Relaxed surfaces of VLi2F6 (C2/m)

Miller indices refer to the conventional cell with roughly a = 13.9 Å, b = 8.9 Å, c = 4.7 Å, beta = 94.0°. A slab's termination, or an adsorbate's site, needn't be the most stable one. Unless it was free, the lattice is the bulk crystal's, which may come from another functional.

A (201) slab (54 F, 18 Li and 9 V atoms, net moment 9 μB), relaxed in r2SCAN:
81
Lattice="8.946 0 0 -4.473 8.6445 0 0 0 25.6823" pbc="T T F"
F 4.473 2.862 7.304
F -1.334 6.171 7.309
F 1.334 6.171 7.309
F 0 8.251 8.387
F -3.104 8.375 8.356
F 3.104 8.375 8.356
V 0 6.377 8.486
Li -2.841 6.26 8.724
Li 2.841 6.26 8.724
F 3.071 4.415 8.843
F 5.875 4.415 8.843
F 0 4.527 8.883
V 4.473 3.156 8.996
F 0 1.846 9.11
Li -1.457 3.237 9.239
Li 1.457 3.237 9.239
F 3.055 1.952 9.29
F 5.891 1.952 9.29
V 0 0.025 9.535
Li 3.008 0.081 9.611
Li 5.939 0.081 9.611
F 4.473 6.785 9.633
F -1.328 6.678 9.784
F 1.328 6.678 9.784
F 1.289 0.229 10.841
F 7.657 0.229 10.841
F 4.473 3.464 10.835
F 4.473 0.234 11.051
F -1.37 3.438 11.101
F 1.37 3.438 11.101
F 3.079 5.649 12.133
F 5.867 5.649 12.133
Li 2.98 3.598 12.203
Li 5.966 3.598 12.203
F 0 5.466 12.156
V 0 3.668 12.364
F 3.086 1.72 12.663
F 5.86 1.72 12.663
F 0 1.879 12.688
Li 1.482 0.48 12.841
V 4.473 0.48 12.841
Li 7.464 0.48 12.841
F 4.473 7.726 12.995
F -1.387 7.885 13.019
F 1.387 7.885 13.019
V 4.473 5.937 13.318
F -1.394 3.956 13.549
F 1.394 3.956 13.549
F 4.473 4.138 13.526
Li -1.493 6.007 13.479
Li 1.493 6.007 13.479
F 4.473 0.726 14.631
F -3.103 6.167 14.582
F 3.103 6.167 14.582
F 1.289 0.732 14.842
F 7.657 0.732 14.842
F 0 6.141 14.848
F 3.145 2.927 15.899
F 5.801 2.927 15.899
F 0 2.82 16.049
V 0 0.936 16.147
Li 3.008 0.879 16.072
Li 5.939 0.879 16.072
Li -3.016 6.368 16.443
Li 3.016 6.368 16.443
F -1.418 7.653 16.393
F 1.418 7.653 16.393
F 4.473 7.759 16.572
V 0 6.449 16.686
F 4.473 5.078 16.8
F -1.402 5.19 16.84
F 1.402 5.19 16.84
Li -1.632 3.345 16.958
Li 1.632 3.345 16.958
V 4.473 3.228 17.197
F 1.369 1.23 17.326
F 7.577 1.23 17.326
F 4.473 1.354 17.295
F 3.139 3.434 18.373
F 5.807 3.434 18.373
F 0 6.743 18.378

A (20-1) slab (54 F, 18 Li and 9 V atoms, net moment 9 μB), relaxed in r2SCAN:
81
Lattice="8.946 0 0 -4.473 8.1544 0 0 0 27.7002" pbc="T T F"
F 0 5.471 7.267
F 1.409 0.341 8.735
F 7.537 0.341 8.735
F -1.448 3.952 8.817
F 1.448 3.952 8.817
F 4.473 3.704 8.991
V 0 5.142 8.955
Li 2.923 5.218 9.277
Li 6.023 5.218 9.277
F 4.473 6.378 9.263
F -1.364 6.399 9.352
F 1.364 6.399 9.352
V 0 0.066 9.772
Li -1.591 8.132 10.094
Li 1.591 8.132 10.094
F 0 1.858 10.304
F 3.117 1.866 10.338
F 5.829 1.866 10.338
Li -1.453 3.127 10.709
Li 1.453 3.127 10.709
V 4.473 3.1 10.69
F 0 4.565 10.722
F 3.078 4.32 10.965
F 5.868 4.32 10.965
F -3.177 7.827 11.107
F 3.177 7.827 11.107
F 0 7.823 11.271
F 4.473 2.717 12.458
F -1.375 2.683 12.625
F 1.375 2.683 12.625
F -1.391 6.212 12.817
F 1.391 6.212 12.817
F 4.473 6.036 12.931
Li -2.959 7.481 12.981
Li 2.959 7.481 12.981
V 0 7.423 13.055
F 3.094 0.503 13.33
F 5.852 0.503 13.33
F 0 0.617 13.42
V 0 2.38 13.85
Li 2.963 2.38 13.85
Li 5.983 2.38 13.85
F 0 4.143 14.281
F 3.094 4.257 14.37
F 5.852 4.257 14.37
V 4.473 5.492 14.645
Li -1.514 5.434 14.72
Li 1.514 5.434 14.72
F 0 6.879 14.769
F -3.082 6.703 14.884
F 3.082 6.703 14.884
F 1.375 2.078 15.075
F 7.571 2.078 15.075
F 4.473 2.043 15.242
F 4.473 5.092 16.429
F -1.296 5.087 16.593
F 1.296 5.087 16.593
F 3.078 0.44 16.736
F 5.868 0.44 16.736
F 0 0.196 16.978
Li 1.453 1.634 16.992
Li 7.493 1.634 16.992
V 4.473 1.66 17.01
F 0 2.903 17.396
F 3.117 2.894 17.362
F 5.829 2.894 17.362
Li 2.882 4.783 17.606
Li 6.064 4.783 17.606
V 0 4.694 17.928
F -3.109 6.516 18.348
F 3.109 6.516 18.348
F 0 6.536 18.438
Li -1.55 7.697 18.423
Li 1.55 7.697 18.423
F 4.473 1.056 18.709
V 4.473 7.773 18.745
F 1.448 0.809 18.883
F 7.498 0.809 18.883
F -1.409 4.419 18.965
F 1.409 4.419 18.965
F 4.473 7.444 20.433

A (301) slab (126 F, 42 Li and 21 V atoms, net moment 21 μB), relaxed in r2SCAN:
189
Lattice="8.946 0 0 0 20.3587 0 0 0 27.7359" pbc="T T F"
F 0 6.98 7.207
F 3.142 10.191 7.847
F 5.804 10.191 7.847
F 3.053 3.667 7.875
F 5.893 3.667 7.875
V 0 6.969 8.928
F 4.473 15.363 8.861
V 4.473 3.618 9.028
F 4.473 5.521 9.008
F 1.4 5.707 8.978
F 7.546 5.707 8.978
F 1.409 8.207 9.011
F 7.537 8.207 9.011
V 4.473 10.146 9.046
F 4.473 1.9 9.14
F 4.473 8.252 9.059
Li 1.649 3.898 9.215
Li 7.297 3.898 9.215
Li 3.045 6.895 9.215
Li 5.901 6.895 9.215
Li 1.64 10.036 9.233
Li 7.306 10.036 9.233
F 4.473 12.003 9.323
F 1.371 12.128 9.311
F 7.575 12.128 9.311
F 1.334 18.647 9.502
F 7.612 18.647 9.502
F 0 3.529 10.265
F 0 10.327 10.252
F 3.091 3.74 10.365
F 5.855 3.74 10.365
F 3.146 10.186 10.376
F 5.8 10.186 10.376
V 0 12.187 10.529
F 0 14.055 10.454
Li 3.011 12.228 10.617
Li 5.935 12.228 10.617
V 4.473 15.358 10.578
F 3.071 16.625 10.649
F 5.875 16.625 10.649
F 3.053 14.123 10.656
F 5.893 14.123 10.656
F 0 16.713 10.704
V 0 18.603 10.696
F 0 6.907 10.789
Li 1.46 15.392 10.832
Li 7.486 15.392 10.832
Li 2.839 18.456 10.905
Li 6.107 18.456 10.905
F 0 0.099 10.974
F 3.096 0.203 10.994
F 5.85 0.203 10.994
F 3.096 6.832 11.089
F 5.85 6.832 11.089
F 1.289 12.137 11.847
F 7.657 12.137 11.847
F 4.473 18.759 11.929
F 1.322 18.63 12.032
F 7.624 18.63 12.032
F 4.473 12.1 12.062
V 4.473 0.263 12.194
F 4.473 2.123 12.172
F 1.342 2.26 12.172
F 7.604 2.26 12.172
V 0 3.522 12.177
Li 3.044 3.495 12.235
Li 5.902 3.495 12.235
F 1.3 4.812 12.213
F 7.646 4.812 12.213
Li 1.495 6.777 12.18
Li 7.451 6.777 12.18
Li 1.437 0.294 12.331
Li 7.509 0.294 12.331
F 4.473 4.984 12.38
V 4.473 6.786 12.366
F 4.473 15.334 12.441
F 4.473 8.591 12.522
F 1.392 8.78 12.527
F 7.554 8.78 12.527
F 1.367 15.261 12.704
F 7.579 15.261 12.704
F 3.168 0.225 13.513
F 5.778 0.225 13.513
F 3.065 6.84 13.581
F 5.881 6.84 13.581
F 0 7.016 13.576
F 0 0.253 13.697
V 0 8.82 13.748
F 0 10.638 13.781
F 3.084 10.778 13.828
F 5.862 10.778 13.828
Li 2.981 15.207 13.815
Li 5.965 15.207 13.815
Li 2.981 8.848 13.921
Li 5.965 8.848 13.921
Li 1.484 12.028 13.868
V 4.473 12.028 13.868
Li 7.462 12.028 13.868
F 3.084 13.278 13.908
F 5.862 13.278 13.908
F 0 3.444 14.039
F 0 13.418 13.955
V 0 15.235 13.988
F 3.168 3.471 14.223
F 5.778 3.471 14.223
F 0 17.039 14.16
F 3.065 17.215 14.155
F 5.881 17.215 14.155
F 1.367 8.794 15.032
F 7.579 8.794 15.032
F 1.392 15.275 15.209
F 7.554 15.275 15.209
F 4.473 15.464 15.214
F 4.473 8.721 15.295
Li 1.437 3.403 15.405
Li 7.509 3.403 15.405
V 4.473 17.269 15.37
F 4.473 19.071 15.356
Li 3.044 0.202 15.501
Li 5.902 0.202 15.501
V 4.473 3.433 15.542
F 1.3 19.243 15.523
F 7.646 19.243 15.523
V 0 0.174 15.559
F 1.342 1.437 15.564
F 7.604 1.437 15.564
F 4.473 1.574 15.564
Li 1.495 17.278 15.556
Li 7.451 17.278 15.556
F 1.322 5.425 15.704
F 7.624 5.425 15.704
F 4.473 11.955 15.674
F 4.473 5.296 15.807
F 1.289 11.918 15.889
F 7.657 11.918 15.889
F 3.096 17.223 16.647
F 5.85 17.223 16.647
F 3.096 3.493 16.742
F 5.85 3.493 16.742
F 0 3.598 16.762
Li 2.839 5.599 16.831
Li 6.107 5.599 16.831
Li 1.46 8.664 16.904
Li 7.486 8.664 16.904
F 0 17.149 16.947
V 0 5.452 17.04
F 0 7.342 17.032
F 3.071 7.431 17.087
F 5.875 7.431 17.087
F 3.053 9.932 17.08
F 5.893 9.932 17.08
Li 3.011 11.827 17.119
Li 5.935 11.827 17.119
V 4.473 8.697 17.158
V 0 11.868 17.207
F 0 10.001 17.282
F 3.146 13.869 17.36
F 5.8 13.869 17.36
F 3.091 20.315 17.371
F 5.855 20.315 17.371
F 0 0.168 17.471
F 0 13.728 17.484
F 1.334 5.409 18.234
F 7.612 5.409 18.234
F 1.371 11.927 18.425
F 7.575 11.927 18.425
F 4.473 12.052 18.413
Li 1.64 14.019 18.503
Li 7.306 14.019 18.503
Li 3.045 17.16 18.521
Li 5.901 17.16 18.521
Li 1.649 20.157 18.521
Li 7.297 20.157 18.521
F 4.473 1.796 18.596
V 4.473 0.078 18.708
V 4.473 13.909 18.69
F 1.409 15.848 18.725
F 4.473 15.803 18.677
F 7.537 15.848 18.725
F 4.473 18.534 18.728
V 0 17.086 18.808
F 1.4 18.348 18.758
F 7.546 18.348 18.758
F 4.473 8.692 18.875
F 3.053 0.03 19.861
F 5.893 0.03 19.861
F 3.142 13.864 19.889
F 5.804 13.864 19.889
F 0 17.075 20.529

A (111) slab (54 F, 18 Li and 9 V atoms, net moment 9 μB), relaxed in r2SCAN:
81
Lattice="8.3157 0 0 -3.7512 8.9813 0 0 0 26.9822" pbc="T T F"
F 4.596 0.435 7.105
F -2.614 6.646 8.046
F 3.401 2.508 8.072
F 6.042 2.079 8.524
Li 3.277 4.228 8.612
F 3.187 6.261 8.6
V 4.416 1.104 8.683
F 0.634 2.248 8.82
F 2.992 0.131 9.281
Li 7.218 0.764 9.332
F 1.847 8.727 9.38
F 4.897 4.644 9.508
V 4.845 6.518 9.522
Li 1.702 6.944 9.483
F 4.697 8.386 9.698
F -0.66 4.282 9.87
F 2.022 4.183 9.952
Li 5.97 3.199 10.128
F 4.476 1.922 10.407
V 0.59 2.988 10.4
F -1.989 6.7 10.63
F 7.446 1.936 10.847
Li -1.924 8.775 10.768
F 1.771 1.735 11.132
F 3.761 6.376 11.063
F 0.899 6.534 11.094
Li -0.811 5.424 11.458
Li 2.311 5.019 11.694
F 0.612 3.919 11.978
F 6.054 4.147 12
F -0.163 8.725 12.005
Li 3.47 1.821 12.08
F 3.523 3.803 12.439
F 2.406 8.522 12.4
F -2.874 8.533 12.568
V 0.891 7.501 12.781
Li 3.924 7.239 12.874
F -0.565 6.413 13.175
F 5.154 2.092 13.329
F 2.081 6.223 13.263
V 5.06 3.949 13.491
F -0.278 1.675 13.719
F 4.965 5.806 13.654
F 2.368 1.485 13.807
Li 6.195 0.659 14.108
V 0.912 0.397 14.201
F 0.927 8.347 14.415
F 6.596 4.095 14.543
F 3.962 8.358 14.582
Li -1.667 6.077 14.902
F 4.065 3.751 14.983
F 1.191 3.98 15.004
F -1.785 8.155 14.977
Li -0.507 2.88 15.288
Li 2.615 2.475 15.524
F 0.904 1.365 15.888
F 6.358 1.523 15.919
F 0.033 6.164 15.851
F 2.674 5.963 16.135
Li -0.024 8.105 16.215
F 3.793 1.199 16.353
V 1.213 4.911 16.582
F 5.643 5.977 16.575
Li 4.149 4.699 16.855
F -0.218 3.716 17.03
F 2.463 3.617 17.113
F 1.671 8.494 17.284
Li 0.101 0.955 17.499
V 5.274 1.381 17.46
F 5.222 3.254 17.474
F 4.521 8.153 17.602
Li 2.901 7.135 17.65
F -1.188 7.767 17.701
F 1.169 5.651 18.162
V -2.613 6.795 18.299
F 6.932 1.638 18.382
Li -1.474 3.67 18.37
F 4.078 5.819 18.459
F 4.417 1.252 18.937
F -1.598 5.391 18.91
F -2.792 7.464 19.877

A (110) slab (36 F, 12 Li and 6 V atoms, net moment 6 μB), relaxed in r2SCAN with the first 24 atoms held:
54
Lattice="4.6333 0 0 0.4442 8.3038 0 0 0 30.4017" pbc="T T F"
F 3.558 2.452 12.141
F 4.087 5.024 12.135
F 3.659 7.769 12.256
F 1.863 4.02 13.125
F 1.52 1.033 13.241
F 1.435 6.764 13.247
Li 0.444 5.09 13.949
V 2.772 7.794 13.905
Li 2.771 2.462 13.986
F 3.534 0.627 14.632
F 3.659 6.287 14.574
F 4.191 3.471 14.817
F 1.964 7.839 15.585
F 1.739 2.416 15.776
F 1.331 4.981 15.783
Li 2.75 6.159 16.35
V 0.444 3.485 16.459
Li 2.771 0.81 16.569
F 4.191 1.988 17.136
F 3.783 4.554 17.143
F 4.002 7.435 17.334
F 1.331 3.499 18.102
F 1.863 0.683 18.344
F 1.987 6.343 18.287
F 4.224 8.181 7.435
F 1.066 1.458 8.32
F 1.814 7.081 8.267
V 0.548 8.282 8.858
Li 2.426 2.457 9.013
Li 2.787 5.902 9.258
F 3.458 1.125 9.693
F 3.412 4.017 9.698
F 4.291 6.796 9.679
F 0.977 0.002 10.527
F 1.523 2.88 10.77
F 1.843 5.523 10.879
Li 2.419 0.971 11.345
Li 0.475 6.788 11.435
V 2.742 4.004 11.49
Li 2.769 4.435 18.944
Li 0.507 1.984 19.034
V 3.185 7.486 19.005
F 4.086 0.188 19.675
F 4.024 5.944 19.662
F 3.71 2.998 19.879
F 1.549 1.865 20.659
F 1.945 4.502 20.742
F 2.318 7.455 20.716
Li 0.534 0.511 21.277
Li 3.167 5.762 21.333
V 2.799 3.001 21.547
F 3.826 1.541 22.053
F 3.943 4.289 22.2
F 1.802 2.965 22.947

A (20-1) slab (90 F, 30 Li and 15 V atoms, net moment 15 μB), relaxed in r2SCAN with the first 51 atoms held:
135
Lattice="8.946 0 0 -4.473 8.1544 0 0 0 35.6505" pbc="T T F"
F 0 4.134 14.309
F 3.097 4.263 14.376
F 5.849 4.263 14.376
Li -1.533 5.458 14.719
Li 1.533 5.458 14.719
V 4.473 5.499 14.67
F 0 6.878 14.758
F -3.082 6.722 14.879
F 3.082 6.722 14.879
F 1.376 2.066 15.071
F 7.57 2.066 15.071
F 4.473 2.003 15.23
F 4.473 5.138 16.445
F -1.376 5.074 16.604
F 1.376 5.074 16.604
F 3.082 0.418 16.796
F 5.864 0.418 16.796
F 0 0.262 16.917
V 4.473 1.642 17.005
Li 1.533 1.682 16.956
Li 7.413 1.682 16.956
F 3.097 2.877 17.299
F 5.849 2.877 17.299
F 0 3.007 17.366
V 0 4.76 17.825
Li 2.98 4.76 17.825
Li 5.966 4.76 17.825
F 0 6.514 18.285
F -3.097 6.643 18.352
F 3.097 6.643 18.352
V 4.473 7.879 18.646
F 4.473 1.104 18.734
Li -1.533 7.839 18.694
Li 1.533 7.839 18.694
F 1.391 0.948 18.854
F 7.555 0.948 18.854
F -1.376 4.447 19.046
F 1.376 4.447 19.046
F 4.473 4.383 19.205
F 4.473 7.518 20.42
F -1.376 7.454 20.579
F 1.376 7.454 20.579
F 3.082 2.798 20.772
F 5.864 2.798 20.772
F 0 2.643 20.892
Li -1.533 4.062 20.931
Li 1.533 4.062 20.931
V 4.473 4.022 20.98
F 3.097 5.258 21.274
F 5.849 5.258 21.274
F 0 5.387 21.341
F 0 5.468 7.254
F 1.407 0.345 8.728
F 7.539 0.345 8.728
F -1.448 3.951 8.808
F 1.448 3.951 8.808
V 0 5.141 8.942
F 4.473 3.705 8.986
Li 2.923 5.221 9.271
Li 6.023 5.221 9.271
F -1.364 6.4 9.338
F 1.364 6.4 9.338
F 4.473 6.38 9.253
V 0 0.066 9.768
Li -1.589 8.134 10.081
Li 1.589 8.134 10.081
F 0 1.857 10.304
F 3.116 1.87 10.334
F 5.83 1.87 10.334
Li -1.452 3.131 10.702
Li 1.452 3.131 10.702
V 4.473 3.104 10.686
F 0 4.568 10.711
F 3.078 4.324 10.958
F 5.868 4.324 10.958
F -3.174 7.823 11.098
F 3.174 7.823 11.098
F 0 7.82 11.257
F 4.473 2.722 12.453
F -1.373 2.697 12.624
F 1.373 2.697 12.624
F -1.388 6.207 12.81
F 1.388 6.207 12.81
F 4.473 6.031 12.943
V 0 7.422 13.041
Li -2.967 7.466 12.975
Li 2.967 7.466 12.975
F 3.092 0.501 13.314
F 5.854 0.501 13.314
F 0 0.623 13.404
V 0 2.381 13.843
Li 2.97 2.386 13.846
Li 5.976 2.386 13.846
Li -2.97 7.135 21.804
V 0 7.14 21.808
Li 2.97 7.135 21.804
F 4.473 0.743 22.247
F 1.381 0.866 22.336
F 7.565 0.866 22.336
V 0 2.098 22.609
Li 2.967 2.055 22.676
Li 5.979 2.055 22.676
F 4.473 3.49 22.707
F -1.388 3.314 22.841
F 1.388 3.314 22.841
F -1.373 6.824 23.026
F 1.373 6.824 23.026
F 4.473 6.799 23.197
F 0 1.7 24.393
F 3.174 1.697 24.553
F 5.772 1.697 24.553
F 3.078 5.197 24.692
F 5.868 5.197 24.692
F 0 4.953 24.939
Li -1.452 6.389 24.949
Li 1.452 6.389 24.949
V 4.473 6.416 24.965
F -3.116 7.651 25.316
F 0 7.663 25.346
F 3.116 7.651 25.316
Li 1.589 1.387 25.57
Li 7.357 1.387 25.57
V 4.473 1.3 25.883
F -1.364 3.121 26.313
F 1.364 3.121 26.313
F 4.473 3.141 26.397
Li 2.923 4.3 26.379
Li 6.023 4.3 26.379
V 0 4.38 26.708
F 4.473 5.816 26.665
F -1.448 5.57 26.842
F 1.448 5.57 26.842
F 3.066 1.021 26.922
F 5.88 1.021 26.922
F 0 4.053 28.397

A (201) slab (90 F, 30 Li and 15 V atoms, net moment 15 μB), relaxed in r2SCAN with the first 51 atoms held:
135
Lattice="8.946 0 0 -4.473 8.6445 0 0 0 33.1819" pbc="T T F"
F 4.473 7.707 13.036
F -1.376 7.879 13.032
F 1.376 7.879 13.032
V 4.473 5.933 13.401
Li -1.533 5.994 13.419
Li 1.533 5.994 13.419
F -1.391 3.96 13.489
F 1.391 3.96 13.489
F 4.473 4.132 13.585
F 4.473 0.746 14.634
F -3.097 6.148 14.653
F 3.097 6.148 14.653
F 1.376 0.735 14.78
F 7.57 0.735 14.78
F 0 6.137 14.798
F 0 2.751 15.847
F 3.082 2.923 15.943
F 5.864 2.923 15.943
Li 2.94 0.889 16.014
Li 6.006 0.889 16.014
V 0 0.95 16.031
F -1.376 7.649 16.4
F 1.376 7.649 16.4
F 4.473 7.821 16.396
Li -2.98 6.403 16.591
V 0 6.403 16.591
Li 2.98 6.403 16.591
F 4.473 4.986 16.786
F -1.376 5.157 16.782
F 1.376 5.157 16.782
F 1.391 1.239 17.238
F 7.555 1.239 17.238
V 4.473 3.212 17.15
Li -1.533 3.273 17.168
Li 1.533 3.273 17.168
F 4.473 1.411 17.335
F 3.097 3.427 18.402
F 5.849 3.427 18.402
F 0 6.669 18.384
F 0 3.416 18.548
F -3.097 6.658 18.529
F 3.097 6.658 18.529
F 0 0.03 19.597
F 3.082 0.202 19.693
F 5.864 0.202 19.693
Li -1.533 6.813 19.763
Li 1.533 6.813 19.763
V 4.473 6.873 19.781
F -1.376 4.928 20.15
F 1.376 4.928 20.15
F 4.473 5.099 20.146
F 4.473 2.817 7.295
F -1.333 6.164 7.284
F 1.333 6.164 7.284
F -3.101 8.352 8.349
F 3.101 8.352 8.349
F 0 8.232 8.384
V 0 6.357 8.465
Li -2.839 6.241 8.691
Li 2.839 6.241 8.691
F 3.071 4.393 8.804
F 5.875 4.393 8.804
F 0 4.501 8.835
V 4.473 3.136 8.983
F 0 1.816 9.099
Li -1.46 3.213 9.197
Li 1.46 3.213 9.197
F 3.057 1.934 9.289
F 5.889 1.934 9.289
V 4.473 8.64 9.529
Li 3.008 0.061 9.607
Li 5.938 0.061 9.607
F 4.473 6.756 9.611
F -1.328 6.644 9.764
F 1.328 6.644 9.764
F 1.287 0.194 10.837
F 7.659 0.194 10.837
F 4.473 3.476 10.818
F 4.473 0.209 11.052
F -1.377 3.44 11.052
F 1.377 3.44 11.052
F 0 5.468 12.106
Li 2.98 3.608 12.191
Li 5.966 3.608 12.191
F 3.085 5.652 12.187
F 5.861 5.652 12.187
V 0 3.669 12.304
F 3.093 1.721 12.637
F 5.853 1.721 12.637
F 0 1.882 12.644
Li 1.488 0.481 12.836
V 4.473 0.482 12.84
Li 7.458 0.481 12.836
V 0 3.68 20.342
Li 2.985 3.681 20.346
Li 5.961 3.681 20.346
F 4.473 2.28 20.538
F 1.38 2.441 20.545
F 7.566 2.441 20.545
V 4.473 0.493 20.878
Li 1.493 0.554 20.991
Li 7.453 0.554 20.991
F -3.085 7.154 20.995
F 3.085 7.154 20.995
F 0 7.338 21.076
F 3.096 0.722 22.13
F 5.85 0.722 22.13
F 0 3.953 22.13
F 3.186 3.968 22.345
F 5.76 3.968 22.345
F 0 0.686 22.364
F -1.328 6.162 23.418
F 1.328 6.162 23.418
Li -1.465 4.101 23.575
Li 1.465 4.101 23.575
F 4.473 6.051 23.571
V 4.473 4.167 23.653
F 1.416 2.228 23.893
F 7.53 2.228 23.893
Li 3.013 0.949 23.985
Li 5.933 0.949 23.985
F 4.473 2.346 24.083
V 0 1.026 24.198
F 0 8.306 24.347
F -3.071 8.413 24.377
F 3.071 8.413 24.377
Li -2.839 6.565 24.491
Li 2.839 6.565 24.491
V 0 6.449 24.717
F 3.101 4.454 24.832
F 5.845 4.454 24.832
F 0 4.574 24.798
F 0 1.345 25.887
F -1.333 6.642 25.898
F 1.333 6.642 25.898

A (111) slab (90 F, 30 Li and 15 V atoms, net moment 15 μB), relaxed in r2SCAN with the first 53 atoms held:
135
Lattice="8.3157 0 0 -3.7512 8.9813 0 0 0 34.7477" pbc="T T F"
F 4.998 5.808 13.642
F -0.32 1.661 13.662
F 2.338 1.516 13.781
Li 6.205 0.651 14.033
V 0.88 0.428 14.228
F 0.946 8.372 14.396
F 6.601 4.079 14.535
F 3.947 8.369 14.612
Li -1.653 6.103 14.784
F -1.772 8.161 14.944
F 4.061 3.789 14.996
F 1.172 3.985 15.045
Li -0.462 2.866 15.363
Li 2.513 2.516 15.502
F 0.878 1.398 15.82
F 6.305 1.594 15.869
F 0.072 6.203 15.921
Li -0.047 8.261 16.081
F 3.765 1.303 16.33
F 2.669 5.995 16.253
F 5.67 5.992 16.469
V 1.171 4.954 16.637
Li 4.162 4.732 16.832
F -0.287 3.867 17.084
F 2.37 3.722 17.202
F 1.617 8.555 17.223
V 5.307 1.433 17.374
F 5.246 3.292 17.525
F 4.492 8.126 17.545
F -1.166 7.981 17.663
Li 2.701 7.116 17.916
V -2.623 6.894 18.11
F 1.193 5.856 18.278
F 6.849 1.563 18.417
F 4.194 5.853 18.495
Li -1.406 3.587 18.667
F -1.524 5.645 18.827
F 4.309 1.273 18.878
F 1.42 1.469 18.928
Li 8.101 0.35 19.246
Li 2.761 0 19.384
F -2.625 7.863 19.702
F 0.319 3.687 19.804
F 2.801 8.059 19.752
Li 0.201 5.745 19.963
F 2.916 3.479 20.135
F 0.262 7.769 20.213
F 5.917 3.476 20.352
V 1.418 2.438 20.52
Li 4.409 2.216 20.715
F -0.039 1.351 20.967
F 2.618 1.206 21.085
F 1.865 6.039 21.106
F 4.571 0.409 7.123
F 3.39 2.492 8.082
F -2.604 6.637 8.054
F 6.021 2.057 8.525
Li 3.275 4.219 8.61
F 3.192 6.254 8.591
V 4.395 1.086 8.699
F 0.63 2.264 8.802
F 2.975 0.121 9.305
Li 7.197 0.742 9.341
F 1.828 8.707 9.39
F 4.892 4.634 9.508
V 4.844 6.509 9.524
Li 1.7 6.92 9.468
F 4.688 8.375 9.698
F 2.013 4.19 9.944
F -0.673 4.283 9.863
Li 5.961 3.187 10.126
F 4.465 1.911 10.419
V 0.581 2.989 10.387
F -1.998 6.689 10.642
F 7.437 1.933 10.829
Li -1.96 8.769 10.81
F 1.758 1.737 11.117
F 3.753 6.366 11.059
F 0.898 6.531 11.089
Li -0.815 5.409 11.458
Li 2.31 5.015 11.693
F 0.605 3.922 11.965
F 6.048 4.13 11.999
F -0.172 8.719 12.011
Li 3.434 1.829 12.096
F 3.519 3.811 12.449
F 2.412 8.522 12.368
F -2.894 8.524 12.578
V 0.905 7.504 12.76
Li 3.954 7.249 12.872
F -0.535 6.394 13.186
F 5.127 2.089 13.333
F 2.093 6.234 13.263
V 5.06 3.943 13.496
V 1.802 7.905 21.252
F 5.487 0.777 21.415
F 4.77 5.613 21.484
F -0.918 5.454 21.562
Li 2.909 4.599 21.876
V 5.958 4.344 21.987
F 1.441 3.324 22.169
F 3.344 8.036 22.299
F 4.451 3.325 22.38
Li 7.18 1.038 22.652
F -1.281 3.129 22.736
F 0.815 7.718 22.749
F -2.058 7.926 22.782
Li 4.553 6.833 23.055
Li -0.638 6.439 23.29
F 0.54 1.13 23.631
F 5.964 5.316 23.659
F 3.11 5.482 23.688
F 3.177 0.933 23.919
Li 0.507 3.079 23.938
F 0.545 5.159 24.105
F 6.15 0.955 24.329
V -2.034 8.858 24.361
Li 0.902 8.66 24.621
F 4.849 7.658 24.804
F -0.779 7.565 24.885
F 2.175 3.472 25.049
V 2.019 5.339 25.223
F 1.971 7.214 25.24
Li 5.163 4.928 25.28
Li 3.417 2.124 25.407
F -0.676 2.746 25.442
F 5.035 3.14 25.358
F 1.669 0.602 25.946
V 6.219 1.781 26.049
Li 3.588 7.628 26.137
F 4.593 0.81 26.222
F 3.671 5.594 26.157
F 7.224 0.375 26.665
F 1.151 5.211 26.694
F 6.044 2.458 27.624
